Relaxed structures from a DFT study of the reaction SiH2I2(g) → SiH2I* + I* (dissociative adsorption) at two neighbouring rebonded atoms at a step's foot (bare Si and bare Si) on otherwise H-covered Si(001)-2×1 with rebonded SB steps

They can include metastable forms and reference structures, such as a clean host or a free molecule. Learned potentials proposed many of the starting structures, and made any amorphous part.

A slab (H92I2Si205), relaxed in r2SCAN+rVV10 with the first 128 atoms held:
299
Lattice="15.3748 0 0 0 30.7495 0 0 0 27.5" pbc="T T F"
H 1.922 0.789 6
H 5.766 0.789 6
H 9.609 0.789 6
H 13.453 0.789 6
H 1.922 3.055 6
H 5.766 3.055 6
H 9.609 3.055 6
H 13.453 3.055 6
H 1.922 4.633 6
H 5.766 4.633 6
H 9.609 4.633 6
H 13.453 4.633 6
H 1.922 6.899 6
H 5.766 6.899 6
H 9.609 6.899 6
H 13.453 6.899 6
H 1.922 8.476 6
H 5.766 8.476 6
H 9.609 8.476 6
H 13.453 8.476 6
H 1.922 10.742 6
H 5.766 10.742 6
H 9.609 10.742 6
H 13.453 10.742 6
H 1.922 12.32 6
H 5.766 12.32 6
H 9.609 12.32 6
H 13.453 12.32 6
H 1.922 14.586 6
H 5.766 14.586 6
H 9.609 14.586 6
H 13.453 14.586 6
H 1.922 16.164 6
H 5.766 16.164 6
H 9.609 16.164 6
H 13.453 16.164 6
H 1.922 18.43 6
H 5.766 18.43 6
H 9.609 18.43 6
H 13.453 18.43 6
H 1.922 20.007 6
H 5.766 20.007 6
H 9.609 20.007 6
H 13.453 20.007 6
H 1.922 22.273 6
H 5.766 22.273 6
H 9.609 22.273 6
H 13.453 22.273 6
H 1.922 23.851 6
H 5.766 23.851 6
H 9.609 23.851 6
H 13.453 23.851 6
H 1.922 26.117 6
H 5.766 26.117 6
H 9.609 26.117 6
H 13.453 26.117 6
H 1.922 27.695 6
H 5.766 27.695 6
H 9.609 27.695 6
H 13.453 27.695 6
H 1.922 29.961 6
H 5.766 29.961 6
H 9.609 29.961 6
H 13.453 29.961 6
Si 1.922 1.922 6.968
Si 5.766 1.922 6.968
Si 9.609 1.922 6.968
Si 13.453 1.922 6.968
Si 1.922 5.766 6.968
Si 5.766 5.766 6.968
Si 9.609 5.766 6.968
Si 13.453 5.766 6.968
Si 1.922 9.609 6.968
Si 5.766 9.609 6.968
Si 9.609 9.609 6.968
Si 13.453 9.609 6.968
Si 1.922 13.453 6.968
Si 5.766 13.453 6.968
Si 9.609 13.453 6.968
Si 13.453 13.453 6.968
Si 1.922 17.297 6.968
Si 5.766 17.297 6.968
Si 9.609 17.297 6.968
Si 13.453 17.297 6.968
Si 1.922 21.14 6.968
Si 5.766 21.14 6.968
Si 9.609 21.14 6.968
Si 13.453 21.14 6.968
Si 1.922 24.984 6.968
Si 5.766 24.984 6.968
Si 9.609 24.984 6.968
Si 13.453 24.984 6.968
Si 1.922 28.828 6.968
Si 5.766 28.828 6.968
Si 9.609 28.828 6.968
Si 13.453 28.828 6.968
Si 0 1.922 8.327
Si 3.844 1.922 8.327
Si 7.687 1.922 8.327
Si 11.531 1.922 8.327
Si 0 5.766 8.327
Si 3.844 5.766 8.327
Si 7.687 5.766 8.327
Si 11.531 5.766 8.327
Si 0 9.609 8.327
Si 3.844 9.609 8.327
Si 7.687 9.609 8.327
Si 11.531 9.609 8.327
Si 0 13.453 8.327
Si 3.844 13.453 8.327
Si 7.687 13.453 8.327
Si 11.531 13.453 8.327
Si 0 17.297 8.327
Si 3.844 17.297 8.327
Si 7.687 17.297 8.327
Si 11.531 17.297 8.327
Si 0 21.14 8.327
Si 3.844 21.14 8.327
Si 7.687 21.14 8.327
Si 11.531 21.14 8.327
Si 0 24.984 8.327
Si 3.844 24.984 8.327
Si 7.687 24.984 8.327
Si 11.531 24.984 8.327
Si 0 28.828 8.327
Si 3.844 28.828 8.327
Si 7.687 28.828 8.327
Si 11.531 28.828 8.327
Si 0.001 3.844 9.63
Si 3.845 3.844 9.629
Si 7.687 3.844 9.629
Si 11.529 3.844 9.63
Si 3.876 11.525 9.62
Si 7.657 11.527 9.616
Si 11.542 11.528 9.612
Si 15.363 11.524 9.617
Si 3.863 26.911 9.615
Si 7.668 26.911 9.615
Si 11.551 26.911 9.616
Si 15.355 26.911 9.616
Si 3.871 15.38 9.668
Si 7.66 15.381 9.669
Si 11.554 15.38 9.667
Si 15.354 15.38 9.669
Si 3.877 19.218 9.71
Si 7.654 19.219 9.71
Si 11.563 19.218 9.711
Si 15.342 19.218 9.711
Si 3.868 23.056 9.668
Si 7.662 23.057 9.668
Si 11.556 23.056 9.669
Si 15.35 23.056 9.669
Si 0.007 7.716 9.79
Si 3.856 7.72 9.8
Si 7.676 7.715 9.793
Si 11.524 7.718 9.791
Si 3.846 30.719 9.794
Si 7.685 30.719 9.794
Si 11.533 30.719 9.795
Si 15.373 30.719 9.795
Si 1.923 3.844 10.944
Si 5.766 3.847 10.946
Si 9.608 3.846 10.945
Si 13.453 3.84 10.943
Si 1.93 11.494 10.87
Si 9.602 11.504 10.866
Si 13.447 11.586 10.95
Si 1.922 26.939 10.869
Si 9.609 26.94 10.869
Si 5.772 11.559 10.98
Si 1.925 15.378 10.954
Si 9.608 15.384 10.951
Si 1.922 19.217 11.006
Si 9.608 19.219 11.006
Si 1.922 23.055 10.953
Si 9.609 23.057 10.953
Si 5.765 26.857 10.958
Si 13.453 26.857 10.958
Si 5.765 15.418 11.077
Si 13.453 15.434 11.068
Si 5.765 23.009 11.073
Si 13.453 23.009 11.073
Si 1.926 7.759 11.234
Si 9.6 7.763 11.226
Si 13.453 7.757 11.225
Si 5.765 19.216 11.174
Si 13.452 19.218 11.174
Si 1.922 30.679 11.234
Si 5.766 30.66 11.245
Si 9.609 30.68 11.235
Si 13.453 30.659 11.245
Si 5.77 7.802 11.264
Si 1.933 13.39 12.163
Si 9.58 13.4 12.16
Si 1.922 25.043 12.161
Si 9.609 25.044 12.161
Si 5.779 13.461 12.342
Si 13.466 13.475 12.334
Si 1.923 17.267 12.304
Si 9.604 17.27 12.304
Si 1.922 21.167 12.304
Si 9.608 21.168 12.304
Si 5.765 24.966 12.337
Si 13.453 24.966 12.338
Si 1.923 2.01 12.429
Si 5.766 2.005 12.426
Si 9.608 2.012 12.429
Si 13.453 2.003 12.428
Si 1.925 5.678 12.428
Si 5.767 5.693 12.421
Si 9.604 5.684 12.425
Si 13.454 5.678 12.426
Si 1.938 9.847 12.528
Si 9.462 9.848 12.512
Si 13.484 9.851 12.537
Si 1.922 28.588 12.525
Si 9.609 28.589 12.525
Si 5.85 9.89 12.611
Si 5.766 17.269 12.552
Si 13.453 17.272 12.558
Si 5.765 21.163 12.554
Si 13.453 21.164 12.556
Si 5.765 28.558 12.559
Si 13.453 28.557 12.56
Si 11.454 10.679 13.473
Si 11.464 13.185 13.539
Si 0 2.637 13.642
Si 3.847 2.64 13.641
Si 7.685 2.641 13.642
Si 11.531 2.641 13.641
Si 0.002 5.048 13.64
Si 3.85 5.051 13.64
Si 7.683 5.053 13.641
Si 11.528 5.053 13.636
Si 0.07 13.138 13.568
Si 3.793 13.122 13.569
Si 7.746 13.076 13.583
Si 0.062 25.303 13.567
Si 3.781 25.303 13.567
Si 7.749 25.304 13.567
Si 11.468 25.303 13.567
Si 0.034 10.642 13.736
Si 3.851 10.617 13.736
Si 0.024 27.801 13.736
Si 3.82 27.802 13.736
Si 7.711 27.802 13.736
Si 11.507 27.802 13.736
Si 0.117 17.18 13.804
Si 3.73 17.178 13.803
Si 7.799 17.179 13.806
Si 11.412 17.186 13.802
Si 0.116 21.256 13.804
Si 3.728 21.255 13.803
Si 7.802 21.257 13.803
Si 11.415 21.257 13.803
Si 7.724 10.536 14.04
Si 8.371 15.048 14.878
Si 0.719 15.07 14.903
Si 3.14 15.06 14.897
Si 10.792 15.084 14.909
Si 0.712 23.369 14.9
Si 3.132 23.369 14.9
Si 8.398 23.37 14.9
Si 10.818 23.37 14.9
H -0.001 2.113 15.04
H 3.845 2.114 15.039
H 7.687 2.114 15.039
H 11.531 2.12 15.041
H 3.845 5.576 15.038
H 7.688 5.578 15.039
H 11.533 5.582 15.035
H 15.372 5.576 15.038
Si 0.716 19.218 14.981
Si 3.131 19.216 14.979
Si 8.397 19.218 14.979
Si 10.812 19.221 14.982
H 0.017 10.141 15.143
H 0.04 28.293 15.146
H 3.804 28.293 15.146
H 7.727 28.293 15.146
H 11.492 28.293 15.146
H 3.794 10.144 15.153
H 9.353 12.234 15.839
I 11.321 9.684 16.021
H 0.231 15.066 16.315
H 3.618 15.068 16.313
H 7.909 15.062 16.302
H 11.295 15.058 16.316
H 0.228 23.369 16.314
H 3.616 23.369 16.313
H 7.914 23.37 16.313
H 11.303 23.369 16.314
H 0.222 19.218 16.391
H 3.623 19.218 16.39
H 7.906 19.221 16.39
H 11.308 19.219 16.391
Si 9.513 11.215 16.891
H 8.385 10.363 17.287
I 10.424 12.339 18.868

A slab (H92I2Si205), relaxed in r2SCAN+rVV10 with the first 128 atoms held:
299
Lattice="15.3748 0 0 0 30.7495 0 0 0 27.5" pbc="T T F"
H 1.922 0.789 6
H 5.766 0.789 6
H 9.609 0.789 6
H 13.453 0.789 6
H 1.922 3.055 6
H 5.766 3.055 6
H 9.609 3.055 6
H 13.453 3.055 6
H 1.922 4.633 6
H 5.766 4.633 6
H 9.609 4.633 6
H 13.453 4.633 6
H 1.922 6.899 6
H 5.766 6.899 6
H 9.609 6.899 6
H 13.453 6.899 6
H 1.922 8.476 6
H 5.766 8.476 6
H 9.609 8.476 6
H 13.453 8.476 6
H 1.922 10.742 6
H 5.766 10.742 6
H 9.609 10.742 6
H 13.453 10.742 6
H 1.922 12.32 6
H 5.766 12.32 6
H 9.609 12.32 6
H 13.453 12.32 6
H 1.922 14.586 6
H 5.766 14.586 6
H 9.609 14.586 6
H 13.453 14.586 6
H 1.922 16.164 6
H 5.766 16.164 6
H 9.609 16.164 6
H 13.453 16.164 6
H 1.922 18.43 6
H 5.766 18.43 6
H 9.609 18.43 6
H 13.453 18.43 6
H 1.922 20.007 6
H 5.766 20.007 6
H 9.609 20.007 6
H 13.453 20.007 6
H 1.922 22.273 6
H 5.766 22.273 6
H 9.609 22.273 6
H 13.453 22.273 6
H 1.922 23.851 6
H 5.766 23.851 6
H 9.609 23.851 6
H 13.453 23.851 6
H 1.922 26.117 6
H 5.766 26.117 6
H 9.609 26.117 6
H 13.453 26.117 6
H 1.922 27.695 6
H 5.766 27.695 6
H 9.609 27.695 6
H 13.453 27.695 6
H 1.922 29.961 6
H 5.766 29.961 6
H 9.609 29.961 6
H 13.453 29.961 6
Si 1.922 1.922 6.968
Si 5.766 1.922 6.968
Si 9.609 1.922 6.968
Si 13.453 1.922 6.968
Si 1.922 5.766 6.968
Si 5.766 5.766 6.968
Si 9.609 5.766 6.968
Si 13.453 5.766 6.968
Si 1.922 9.609 6.968
Si 5.766 9.609 6.968
Si 9.609 9.609 6.968
Si 13.453 9.609 6.968
Si 1.922 13.453 6.968
Si 5.766 13.453 6.968
Si 9.609 13.453 6.968
Si 13.453 13.453 6.968
Si 1.922 17.297 6.968
Si 5.766 17.297 6.968
Si 9.609 17.297 6.968
Si 13.453 17.297 6.968
Si 1.922 21.14 6.968
Si 5.766 21.14 6.968
Si 9.609 21.14 6.968
Si 13.453 21.14 6.968
Si 1.922 24.984 6.968
Si 5.766 24.984 6.968
Si 9.609 24.984 6.968
Si 13.453 24.984 6.968
Si 1.922 28.828 6.968
Si 5.766 28.828 6.968
Si 9.609 28.828 6.968
Si 13.453 28.828 6.968
Si 0 1.922 8.327
Si 3.844 1.922 8.327
Si 7.687 1.922 8.327
Si 11.531 1.922 8.327
Si 0 5.766 8.327
Si 3.844 5.766 8.327
Si 7.687 5.766 8.327
Si 11.531 5.766 8.327
Si 0 9.609 8.327
Si 3.844 9.609 8.327
Si 7.687 9.609 8.327
Si 11.531 9.609 8.327
Si 0 13.453 8.327
Si 3.844 13.453 8.327
Si 7.687 13.453 8.327
Si 11.531 13.453 8.327
Si 0 17.297 8.327
Si 3.844 17.297 8.327
Si 7.687 17.297 8.327
Si 11.531 17.297 8.327
Si 0 21.14 8.327
Si 3.844 21.14 8.327
Si 7.687 21.14 8.327
Si 11.531 21.14 8.327
Si 0 24.984 8.327
Si 3.844 24.984 8.327
Si 7.687 24.984 8.327
Si 11.531 24.984 8.327
Si 0 28.828 8.327
Si 3.844 28.828 8.327
Si 7.687 28.828 8.327
Si 11.531 28.828 8.327
Si 0.001 3.844 9.63
Si 3.845 3.844 9.629
Si 7.686 3.844 9.629
Si 11.529 3.844 9.63
Si 3.877 11.527 9.619
Si 7.661 11.526 9.619
Si 11.538 11.528 9.614
Si 15.366 11.525 9.615
Si 3.863 26.911 9.615
Si 7.668 26.911 9.615
Si 11.551 26.911 9.616
Si 15.355 26.911 9.616
Si 3.873 15.379 9.669
Si 7.66 15.38 9.67
Si 11.553 15.38 9.668
Si 15.355 15.381 9.668
Si 3.877 19.218 9.71
Si 7.653 19.219 9.709
Si 11.563 19.218 9.711
Si 15.343 19.218 9.711
Si 3.868 23.056 9.668
Si 7.662 23.057 9.668
Si 11.556 23.056 9.669
Si 15.35 23.056 9.669
Si 0.006 7.716 9.789
Si 3.855 7.719 9.798
Si 7.675 7.716 9.794
Si 11.521 7.718 9.792
Si 3.846 30.719 9.794
Si 7.685 30.719 9.794
Si 11.533 30.719 9.795
Si 15.373 30.719 9.795
Si 1.923 3.844 10.944
Si 5.766 3.848 10.946
Si 9.607 3.846 10.944
Si 13.452 3.84 10.942
Si 1.932 11.494 10.869
Si 9.604 11.495 10.881
Si 13.448 11.588 10.943
Si 1.922 26.94 10.869
Si 9.609 26.94 10.869
Si 5.771 11.559 10.977
Si 1.927 15.378 10.953
Si 9.608 15.379 10.954
Si 1.923 19.217 11.006
Si 9.608 19.219 11.004
Si 1.922 23.056 10.953
Si 9.609 23.057 10.952
Si 5.765 26.857 10.958
Si 13.453 26.857 10.958
Si 5.767 15.414 11.08
Si 13.454 15.436 11.065
Si 5.765 23.009 11.072
Si 13.453 23.009 11.073
Si 1.926 7.759 11.233
Si 9.598 7.767 11.231
Si 13.452 7.757 11.222
Si 5.765 19.216 11.174
Si 13.453 19.22 11.173
Si 1.922 30.679 11.234
Si 5.766 30.661 11.245
Si 9.609 30.681 11.235
Si 13.452 30.659 11.246
Si 5.767 7.804 11.261
Si 1.937 13.39 12.163
Si 9.574 13.395 12.168
Si 1.922 25.043 12.161
Si 9.609 25.044 12.161
Si 5.786 13.456 12.346
Si 13.472 13.476 12.328
Si 1.925 17.267 12.303
Si 9.602 17.27 12.301
Si 1.922 21.167 12.304
Si 9.608 21.168 12.303
Si 5.765 24.966 12.337
Si 13.453 24.967 12.338
Si 1.923 2.01 12.429
Si 5.766 2.005 12.426
Si 9.607 2.012 12.429
Si 13.452 2.004 12.428
Si 1.925 5.679 12.427
Si 5.766 5.695 12.42
Si 9.602 5.685 12.424
Si 13.454 5.679 12.426
Si 1.937 9.847 12.527
Si 9.44 9.842 12.539
Si 13.484 9.854 12.527
Si 1.922 28.588 12.525
Si 9.609 28.589 12.525
Si 5.851 9.889 12.602
Si 5.766 17.268 12.552
Si 13.456 17.274 12.556
Si 5.765 21.163 12.554
Si 13.453 21.165 12.556
Si 5.765 28.558 12.559
Si 13.453 28.557 12.56
Si 11.454 10.678 13.464
Si 11.471 13.187 13.532
Si -0.001 2.638 13.642
Si 3.846 2.641 13.641
Si 7.684 2.642 13.642
Si 11.531 2.642 13.641
Si 0.002 5.049 13.639
Si 3.85 5.052 13.639
Si 7.681 5.054 13.641
Si 11.527 5.054 13.635
Si 0.073 13.138 13.565
Si 3.796 13.118 13.568
Si 7.746 13.06 13.6
Si 0.063 25.303 13.567
Si 3.782 25.303 13.567
Si 7.749 25.304 13.567
Si 11.468 25.304 13.567
Si 0.032 10.642 13.732
Si 3.853 10.612 13.731
Si 0.024 27.802 13.736
Si 3.82 27.802 13.736
Si 7.711 27.803 13.736
Si 11.507 27.802 13.736
Si 0.119 17.181 13.803
Si 3.731 17.177 13.803
Si 7.799 17.18 13.806
Si 11.413 17.194 13.796
Si 0.116 21.256 13.804
Si 3.729 21.255 13.803
Si 7.802 21.258 13.803
Si 11.415 21.259 13.802
Si 7.694 10.502 14.082
Si 8.371 15.047 14.873
Si 0.721 15.069 14.901
Si 3.142 15.057 14.895
Si 10.792 15.093 14.895
Si 0.712 23.369 14.9
Si 3.133 23.369 14.9
Si 8.398 23.371 14.899
Si 10.818 23.371 14.9
H -0.001 2.114 15.04
H 3.844 2.115 15.039
H 7.687 2.114 15.039
H 11.531 2.122 15.041
H 3.844 5.577 15.038
H 7.687 5.579 15.039
H 11.532 5.584 15.033
H 15.372 5.577 15.037
Si 0.717 19.218 14.98
Si 3.131 19.216 14.979
Si 8.398 19.22 14.979
Si 10.812 19.225 14.981
H 0.01 10.14 15.139
H 3.798 10.139 15.148
H 0.04 28.293 15.146
H 3.804 28.293 15.146
H 7.727 28.293 15.146
H 11.491 28.293 15.146
H 9.457 12.236 15.754
I 11.441 9.71 16.06
H 0.232 15.065 16.314
H 3.617 15.068 16.312
H 7.926 15.067 16.304
H 11.295 15.067 16.304
H 0.228 23.369 16.314
H 3.616 23.368 16.313
H 7.914 23.37 16.313
H 11.303 23.37 16.314
H 0.223 19.217 16.39
H 3.623 19.218 16.39
H 7.907 19.222 16.39
H 11.31 19.219 16.39
Si 10.116 11.66 16.942
H 11.146 12.53 17.542
I 8.546 10.926 18.614

A slab (H92I2Si205), relaxed in r2SCAN+rVV10 with the first 128 atoms held:
299
Lattice="15.3748 0 0 0 30.7495 0 0 0 27.5" pbc="T T F"
H 1.922 0.789 6
H 5.766 0.789 6
H 9.609 0.789 6
H 13.453 0.789 6
H 1.922 3.055 6
H 5.766 3.055 6
H 9.609 3.055 6
H 13.453 3.055 6
H 1.922 4.633 6
H 5.766 4.633 6
H 9.609 4.633 6
H 13.453 4.633 6
H 1.922 6.899 6
H 5.766 6.899 6
H 9.609 6.899 6
H 13.453 6.899 6
H 1.922 8.476 6
H 5.766 8.476 6
H 9.609 8.476 6
H 13.453 8.476 6
H 1.922 10.742 6
H 5.766 10.742 6
H 9.609 10.742 6
H 13.453 10.742 6
H 1.922 12.32 6
H 5.766 12.32 6
H 9.609 12.32 6
H 13.453 12.32 6
H 1.922 14.586 6
H 5.766 14.586 6
H 9.609 14.586 6
H 13.453 14.586 6
H 1.922 16.164 6
H 5.766 16.164 6
H 9.609 16.164 6
H 13.453 16.164 6
H 1.922 18.43 6
H 5.766 18.43 6
H 9.609 18.43 6
H 13.453 18.43 6
H 1.922 20.007 6
H 5.766 20.007 6
H 9.609 20.007 6
H 13.453 20.007 6
H 1.922 22.273 6
H 5.766 22.273 6
H 9.609 22.273 6
H 13.453 22.273 6
H 1.922 23.851 6
H 5.766 23.851 6
H 9.609 23.851 6
H 13.453 23.851 6
H 1.922 26.117 6
H 5.766 26.117 6
H 9.609 26.117 6
H 13.453 26.117 6
H 1.922 27.695 6
H 5.766 27.695 6
H 9.609 27.695 6
H 13.453 27.695 6
H 1.922 29.961 6
H 5.766 29.961 6
H 9.609 29.961 6
H 13.453 29.961 6
Si 1.922 1.922 6.968
Si 5.766 1.922 6.968
Si 9.609 1.922 6.968
Si 13.453 1.922 6.968
Si 1.922 5.766 6.968
Si 5.766 5.766 6.968
Si 9.609 5.766 6.968
Si 13.453 5.766 6.968
Si 1.922 9.609 6.968
Si 5.766 9.609 6.968
Si 9.609 9.609 6.968
Si 13.453 9.609 6.968
Si 1.922 13.453 6.968
Si 5.766 13.453 6.968
Si 9.609 13.453 6.968
Si 13.453 13.453 6.968
Si 1.922 17.297 6.968
Si 5.766 17.297 6.968
Si 9.609 17.297 6.968
Si 13.453 17.297 6.968
Si 1.922 21.14 6.968
Si 5.766 21.14 6.968
Si 9.609 21.14 6.968
Si 13.453 21.14 6.968
Si 1.922 24.984 6.968
Si 5.766 24.984 6.968
Si 9.609 24.984 6.968
Si 13.453 24.984 6.968
Si 1.922 28.828 6.968
Si 5.766 28.828 6.968
Si 9.609 28.828 6.968
Si 13.453 28.828 6.968
Si 0 1.922 8.327
Si 3.844 1.922 8.327
Si 7.687 1.922 8.327
Si 11.531 1.922 8.327
Si 0 5.766 8.327
Si 3.844 5.766 8.327
Si 7.687 5.766 8.327
Si 11.531 5.766 8.327
Si 0 9.609 8.327
Si 3.844 9.609 8.327
Si 7.687 9.609 8.327
Si 11.531 9.609 8.327
Si 0 13.453 8.327
Si 3.844 13.453 8.327
Si 7.687 13.453 8.327
Si 11.531 13.453 8.327
Si 0 17.297 8.327
Si 3.844 17.297 8.327
Si 7.687 17.297 8.327
Si 11.531 17.297 8.327
Si 0 21.14 8.327
Si 3.844 21.14 8.327
Si 7.687 21.14 8.327
Si 11.531 21.14 8.327
Si 0 24.984 8.327
Si 3.844 24.984 8.327
Si 7.687 24.984 8.327
Si 11.531 24.984 8.327
Si 0 28.828 8.327
Si 3.844 28.828 8.327
Si 7.687 28.828 8.327
Si 11.531 28.828 8.327
Si 0.001 3.844 9.63
Si 3.845 3.844 9.629
Si 7.686 3.844 9.629
Si 11.529 3.844 9.63
Si 3.879 11.527 9.619
Si 7.662 11.525 9.621
Si 11.538 11.528 9.613
Si 15.367 11.525 9.614
Si 3.863 26.911 9.615
Si 7.668 26.911 9.615
Si 11.55 26.911 9.616
Si 15.355 26.911 9.616
Si 3.875 15.379 9.669
Si 7.657 15.381 9.668
Si 11.553 15.38 9.668
Si 15.355 15.381 9.667
Si 3.876 19.218 9.71
Si 7.652 19.219 9.709
Si 11.563 19.218 9.711
Si 15.342 19.218 9.711
Si 3.868 23.056 9.668
Si 7.662 23.057 9.668
Si 11.556 23.056 9.669
Si 15.35 23.056 9.669
Si 0.006 7.716 9.789
Si 3.856 7.72 9.799
Si 7.675 7.716 9.794
Si 11.521 7.719 9.793
Si 3.846 30.719 9.794
Si 7.685 30.719 9.794
Si 11.533 30.719 9.795
Si 15.373 30.719 9.795
Si 1.923 3.843 10.944
Si 5.766 3.848 10.946
Si 9.607 3.845 10.944
Si 13.453 3.841 10.943
Si 1.934 11.493 10.868
Si 9.607 11.493 10.883
Si 13.449 11.591 10.94
Si 1.922 26.939 10.869
Si 9.609 26.94 10.869
Si 5.772 11.561 10.978
Si 1.927 15.379 10.952
Si 9.604 15.382 10.95
Si 1.922 19.217 11.007
Si 9.607 19.22 11.004
Si 1.922 23.055 10.953
Si 9.609 23.057 10.953
Si 5.765 26.857 10.958
Si 13.453 26.857 10.958
Si 5.767 15.412 11.082
Si 13.455 15.438 11.064
Si 5.765 23.008 11.073
Si 13.453 23.009 11.073
Si 1.926 7.756 11.231
Si 9.598 7.765 11.232
Si 13.452 7.758 11.223
Si 5.764 19.215 11.174
Si 13.453 19.22 11.173
Si 1.922 30.68 11.234
Si 5.765 30.66 11.245
Si 9.609 30.68 11.235
Si 13.452 30.66 11.246
Si 5.768 7.805 11.263
Si 1.941 13.391 12.158
Si 9.564 13.399 12.162
Si 1.922 25.043 12.161
Si 9.609 25.044 12.161
Si 13.468 13.479 12.326
Si 1.924 17.266 12.304
Si 9.6 17.27 12.3
Si 1.922 21.167 12.304
Si 9.607 21.168 12.303
Si 5.765 24.966 12.337
Si 13.453 24.967 12.338
Si 1.923 2.01 12.429
Si 5.766 2.005 12.425
Si 9.607 2.012 12.429
Si 13.452 2.004 12.428
Si 1.925 5.678 12.427
Si 5.766 5.695 12.42
Si 9.602 5.683 12.424
Si 13.454 5.68 12.427
Si 5.79 13.455 12.352
Si 1.942 9.844 12.525
Si 9.437 9.838 12.544
Si 13.48 9.858 12.525
Si 1.922 28.588 12.525
Si 9.609 28.589 12.525
Si 5.855 9.893 12.604
Si 5.766 17.267 12.553
Si 13.454 17.274 12.556
Si 5.765 21.163 12.554
Si 13.453 21.165 12.556
Si 5.765 28.558 12.559
Si 13.453 28.558 12.56
Si 11.448 10.693 13.451
Si 11.46 13.195 13.521
Si -0.001 2.638 13.642
Si 3.846 2.641 13.641
Si 7.684 2.641 13.642
Si 11.531 2.642 13.641
Si 0.002 5.05 13.64
Si 3.85 5.052 13.639
Si 7.681 5.052 13.641
Si 11.527 5.054 13.636
Si 0.075 13.137 13.556
Si 3.796 13.117 13.569
Si 7.751 13.056 13.61
Si 0.062 25.303 13.567
Si 3.781 25.303 13.567
Si 7.749 25.304 13.567
Si 11.468 25.304 13.567
Si 0.035 10.641 13.72
Si 3.855 10.612 13.732
Si 0.024 27.802 13.736
Si 3.82 27.802 13.736
Si 7.711 27.802 13.736
Si 11.507 27.802 13.736
Si 0.117 17.18 13.804
Si 3.73 17.176 13.804
Si 7.799 17.176 13.806
Si 11.411 17.192 13.794
Si 0.116 21.256 13.804
Si 3.728 21.254 13.803
Si 7.801 21.256 13.803
Si 11.414 21.258 13.802
Si 7.699 10.502 14.089
Si 8.368 15.045 14.88
Si 0.719 15.066 14.899
Si 3.141 15.055 14.897
Si 10.788 15.093 14.897
Si 0.712 23.369 14.9
Si 3.132 23.368 14.9
Si 8.397 23.37 14.899
Si 10.818 23.371 14.9
H -0.001 2.114 15.04
H 3.845 2.114 15.039
H 7.687 2.113 15.039
H 11.531 2.121 15.041
H 3.844 5.577 15.038
H 7.688 5.577 15.039
H 11.53 5.584 15.034
H 15.372 5.577 15.038
Si 0.716 19.218 14.981
Si 3.131 19.215 14.979
Si 8.397 19.217 14.978
Si 10.811 19.223 14.98
H 0.004 10.149 15.133
H 3.798 10.138 15.148
H 0.04 28.293 15.146
H 3.804 28.292 15.146
H 7.727 28.293 15.146
H 11.491 28.293 15.146
H 13.516 12.219 15.656
I 11.405 9.825 16.099
H 0.222 15.051 16.31
H 3.613 15.065 16.315
H 7.919 15.079 16.307
H 11.305 15.072 16.301
H 0.228 23.368 16.314
H 3.616 23.368 16.313
H 7.914 23.37 16.313
H 11.302 23.369 16.313
H 0.222 19.217 16.391
H 3.622 19.217 16.39
H 7.907 19.22 16.389
H 11.309 19.217 16.388
Si 12.819 11.747 16.869
H 11.862 12.717 17.429
I 14.392 11.021 18.552
